Relaxed structures: In0.5625Al0.4375As/In0.6875Ga0.3125As0.5P0.5 on InP(001)

Each layer is strained to the substrate's lattice, and an alloy is one quasirandom cell.

A superlattice of the two layers (Al11As38Ga6In31P10), relaxed in r2SCAN:
96
Lattice="8.3226 0 0 0 8.3226 0 0 0 35.1402" pbc="T T T"
In 8.269 4.223 0.828
Al 4.207 4.201 0.851
In 8.274 8.246 0.863
In 4.198 8.285 0.884
As 2.168 4.289 2.222
As 6.146 4.17 2.364
As 2.069 8.215 2.392
As 6.244 8.322 2.516
In 2.084 2.144 3.747
Al 6.232 2.133 3.769
Al 2.092 6.192 3.755
Al 6.225 6.197 3.773
As 4.156 6.138 5.116
As 8.322 6.126 5.093
As 4.264 2.181 5.214
As 8.214 2.189 5.205
Al 4.188 4.192 6.611
Al 8.29 4.194 6.612
In 4.19 8.29 6.61
In 8.283 8.285 6.615
As 2.081 4.167 7.904
As 6.237 4.278 8.013
As 2.087 0.006 8.116
As 6.224 8.222 8.226
In 6.221 2.147 9.573
In 2.104 2.151 9.579
In 2.102 6.184 9.58
Al 6.223 6.187 9.573
As 8.213 6.213 10.983
As 0 2.097 11.098
As 4.275 6.116 11.071
As 4.165 2.199 11.187
Al 4.195 4.194 12.603
In 8.287 4.192 12.618
In 4.2 8.286 12.565
In 8.279 8.282 12.577
As 2.182 4.273 14.012
As 6.137 4.163 14.123
As 2.082 8.219 14.086
As 6.235 0.004 14.212
In 2.107 2.104 15.504
Al 6.221 2.111 15.51
Al 2.097 6.224 15.486
Al 6.225 6.218 15.496
As 0 6.205 16.803
As 4.161 6.217 16.835
As 8.215 2.116 16.921
As 4.277 2.106 16.978
In 4.207 8.271 18.429
In 8.273 8.285 18.401
In 4.174 4.216 18.521
In 8.314 4.2 18.492
P 2.073 4.175 19.94
As 2.078 8.321 19.897
As 6.256 4.275 20.118
As 6.24 8.208 20.056
In 2.101 2.113 21.413
In 2.06 6.223 21.438
In 6.223 2.055 21.53
Ga 6.274 6.269 21.554
P 8.262 6.323 22.865
As 0.048 1.985 22.995
As 4.225 6.23 22.95
As 4.113 2.094 23.078
In 0.009 4.239 24.333
Ga 0.061 8.222 24.289
Ga 4.1 8.278 24.34
Ga 4.15 4.206 24.396
As 6.257 8.303 25.583
P 6.155 4.178 25.667
P 2.164 4.279 25.733
P 2.068 8.189 25.651
In 2.062 2.055 27.047
In 6.272 2.101 27.1
In 6.227 6.22 27.148
Ga 2.095 6.251 27.082
P 0.123 6.234 28.448
P 4.038 6.247 28.473
P 0.016 2.087 28.563
As 4.157 2.075 28.605
In 0.064 4.198 29.989
In 4.103 4.252 30.047
In 4.153 8.23 30.038
In 0.016 8.284 29.973
P 2.065 4.186 31.54
As 6.263 4.289 31.535
As 6.256 8.196 31.577
As 2.073 8.312 31.569
In 2.105 2.14 33.025
In 6.224 2.096 32.984
Ga 6.289 6.225 33.044
In 2.046 6.197 33.079
P 8.205 6.241 34.435
As 8.314 2.068 34.526
As 4.283 6.149 34.493
As 4.177 2.177 34.613
